Relaxed structures: NaAg2PS4

In NaAg2PS4, one P atom in 4 was replaced by Si or As. All runs used one cell of 32 atoms, in which the atoms and the lattice relaxed.

NaAg2PS4 (I-42m), relaxed in rVV10 (our DFT code):
{"group": "I-42m", "cell": {"a": 6.13, "c": 9.79}, "sites": [["Ag", "4d", 0, 0.5, 0.25], ["Na", "2a", 0, 0, 0], ["P", "2b", 0, 0, 0.5], ["S", "8i", 0.1999, 0.1999, 0.3822]]}

NaAg2PS4 (I-42m), relaxed in r2SCAN+rVV10 (our DFT code):
{"group": "I-42m", "cell": {"a": 6.147, "c": 9.309}, "sites": [["Ag", "4d", 0, 0.5, 0.25], ["Na", "2a", 0, 0, 0], ["P", "2b", 0, 0, 0.5], ["S", "8i", 0.1971, 0.1971, 0.3786]]}

NaAg2PS4 (I-42m), relaxed in PBE0 (our DFT code):
{"group": "I-42m", "cell": {"a": 6.113, "c": 9.754}, "sites": [["Ag", "4d", 0, 0.5, 0.25], ["Na", "2a", 0, 0, 0], ["P", "2b", 0, 0, 0.5], ["S", "8i", 0.1963, 0.1963, 0.3823]]}

NaAg2PS4 (I-42m), relaxed in HSE06 (our DFT code):
{"group": "I-42m", "cell": {"a": 6.111, "c": 9.779}, "sites": [["Ag", "4d", 0, 0.5, 0.25], ["Na", "2a", 0, 0, 0], ["P", "2b", 0, 0, 0.5], ["S", "8i", 0.1964, 0.1964, 0.3824]]}

Si substituting for P in NaAg2PS4 (I-42m), 1 in 4, relaxed in r2SCAN (our DFT code):
{"group": "I-4m2", "cell": {"a": 8.832, "c": 18.291}, "sites": [["Ag", "16j", 0.2481, 0.2504, 0.6238], ["Na", "4e", 0, 0, 0.2325], ["Na", "4f", 0, 0.5, 0.5047], ["P", "2b", 0, 0, 0.5], ["P", "2c", 0, 0.5, 0.25], ["P", "2d", 0, 0.5, 0.75], ["S", "8i", 0, 0.1942, 0.4382], ["S", "8i", 0, 0.2011, 0.9363], ["S", "8i", 0, 0.3025, 0.6905], ["S", "8i", 0, 0.3087, 0.1862], ["Si", "2a", 0, 0, 0]]}

Si substituting for P in NaAg2PS4 (I-42m), 1 in 4, relaxed in PBEsol (VASP):
{"group": "I-4m2", "cell": {"a": 8.69, "c": 18.261}, "sites": [["Ag", "16j", 0.2482, 0.2506, 0.6242], ["Na", "4e", 0, 0, 0.2363], ["Na", "4f", 0, 0.5, 0.5022], ["P", "2b", 0, 0, 0.5], ["P", "2c", 0, 0.5, 0.25], ["P", "2d", 0, 0.5, 0.75], ["S", "8i", 0, 0.1965, 0.4372], ["S", "8i", 0, 0.2044, 0.9361], ["S", "8i", 0, 0.2996, 0.69], ["S", "8i", 0, 0.3059, 0.1856], ["Si", "2a", 0, 0, 0]]}

Si substituting for P in NaAg2PS4 (I-42m), 1 in 4, relaxed in rVV10 (our DFT code):
{"group": "I-4m2", "cell": {"a": 8.785, "c": 18.986}, "sites": [["Ag", "16j", 0.2481, 0.2509, 0.8762], ["Na", "4e", 0, 0, 0.243], ["Na", "4f", 0, 0.5, 0.5017], ["P", "2b", 0, 0, 0.5], ["P", "2c", 0, 0.5, 0.25], ["P", "2d", 0, 0.5, 0.75], ["S", "8i", 0, 0.1973, 0.4393], ["S", "8i", 0, 0.2058, 0.9394], ["S", "8i", 0, 0.2997, 0.6915], ["S", "8i", 0, 0.3037, 0.1886], ["Si", "2a", 0, 0, 0]]}

Si substituting for P in NaAg2PS4 (I-42m), 1 in 4, relaxed in HSE06 (our DFT code):
{"group": "I-4m2", "cell": {"a": 8.764, "c": 18.925}, "sites": [["Ag", "16j", 0.2486, 0.2512, 0.6234], ["Na", "4e", 0, 0, 0.2388], ["Na", "4f", 0, 0.5, 0.5053], ["P", "2b", 0, 0, 0.5], ["P", "2c", 0, 0.5, 0.25], ["P", "2d", 0, 0.5, 0.75], ["S", "8i", 0, 0.194, 0.4396], ["S", "8i", 0, 0.2015, 0.9379], ["S", "8i", 0, 0.3033, 0.6915], ["S", "8i", 0, 0.3079, 0.1884], ["Si", "2a", 0, 0, 0]]}

As substituting for P in NaAg2PS4 (I-42m), 1 in 4, relaxed in r2SCAN (our DFT code):
{"group": "I-4m2", "cell": {"a": 8.706, "c": 19.182}, "sites": [["Ag", "16j", 0.2466, 0.2469, 0.3736], ["As", "2a", 0, 0, 0], ["Na", "4e", 0, 0, 0.2434], ["Na", "4f", 0, 0.5, 0.0022], ["P", "2b", 0, 0, 0.5], ["P", "2c", 0, 0.5, 0.25], ["P", "2d", 0, 0.5, 0.75], ["S", "8i", 0, 0.1963, 0.4404], ["S", "8i", 0, 0.2066, 0.9355], ["S", "8i", 0, 0.3016, 0.6918], ["S", "8i", 0, 0.3052, 0.1894]]}

As substituting for P in NaAg2PS4 (I-42m), 1 in 4, relaxed in PBEsol (VASP):
{"group": "I-4m2", "cell": {"a": 8.61, "c": 18.946}, "sites": [["Ag", "16j", 0.2467, 0.2472, 0.3735], ["As", "2a", 0, 0, 0], ["Na", "4e", 0, 0, 0.2444], ["Na", "4f", 0, 0.5, 0.0025], ["P", "2b", 0, 0, 0.5], ["P", "2c", 0, 0.5, 0.25], ["P", "2d", 0, 0.5, 0.75], ["S", "8i", 0, 0.198, 0.439], ["S", "8i", 0, 0.2094, 0.9339], ["S", "8i", 0, 0.2995, 0.6907], ["S", "8i", 0, 0.3032, 0.1882]]}

As substituting for P in NaAg2PS4 (I-42m), 1 in 4, relaxed in rVV10 (our DFT code):
{"group": "I-4m2", "cell": {"a": 8.698, "c": 19.71}, "sites": [["Ag", "16j", 0.2468, 0.2471, 0.3736], ["As", "2a", 0, 0, 0], ["Na", "4e", 0, 0, 0.2454], ["Na", "4f", 0, 0.5, 0.0027], ["P", "2b", 0, 0, 0.5], ["P", "2c", 0, 0.5, 0.25], ["P", "2d", 0, 0.5, 0.75], ["S", "8i", 0, 0.1992, 0.4413], ["S", "8i", 0, 0.2116, 0.9365], ["S", "8i", 0, 0.2984, 0.6929], ["S", "8i", 0, 0.3019, 0.1906]]}

As substituting for P in NaAg2PS4 (I-42m), 1 in 4, relaxed in r2SCAN+rVV10 (our DFT code):
{"group": "I-4m2", "cell": {"a": 8.711, "c": 18.767}, "sites": [["Ag", "16j", 0.247, 0.2472, 0.3736], ["As", "2a", 0, 0, 0], ["Na", "4e", 0, 0, 0.2444], ["Na", "4f", 0, 0.5, 0.0038], ["P", "2b", 0, 0, 0.5], ["P", "2c", 0, 0.5, 0.25], ["P", "2d", 0, 0.5, 0.75], ["S", "8i", 0, 0.1965, 0.4396], ["S", "8i", 0, 0.2077, 0.9352], ["S", "8i", 0, 0.301, 0.6913], ["S", "8i", 0, 0.3046, 0.1888]]}

As substituting for P in NaAg2PS4 (I-42m), 1 in 4, relaxed in PBE0 (our DFT code):
{"group": "I-4m2", "cell": {"a": 8.669, "c": 19.648}, "sites": [["Ag", "16j", 0.2467, 0.2476, 0.3736], ["As", "2a", 0, 0, 0], ["Na", "4e", 0, 0, 0.2462], ["Na", "4f", 0, 0.5, 0.0014], ["P", "2b", 0, 0, 0.5], ["P", "2c", 0, 0.5, 0.25], ["P", "2d", 0, 0.5, 0.75], ["S", "8i", 0, 0.1958, 0.4415], ["S", "8i", 0, 0.2061, 0.9372], ["S", "8i", 0, 0.3026, 0.6926], ["S", "8i", 0, 0.3051, 0.191]]}

As substituting for P in NaAg2PS4 (I-42m), 1 in 4, relaxed in HSE06 (our DFT code):
{"group": "I-4m2", "cell": {"a": 8.667, "c": 19.7}, "sites": [["Ag", "16j", 0.2467, 0.2476, 0.3736], ["As", "2a", 0, 0, 0], ["Na", "4e", 0, 0, 0.2462], ["Na", "4f", 0, 0.5, 0.0013], ["P", "2b", 0, 0, 0.5], ["P", "2c", 0, 0.5, 0.25], ["P", "2d", 0, 0.5, 0.75], ["S", "8i", 0, 0.1959, 0.4415], ["S", "8i", 0, 0.2061, 0.9371], ["S", "8i", 0, 0.3025, 0.6926], ["S", "8i", 0, 0.3051, 0.191]]}
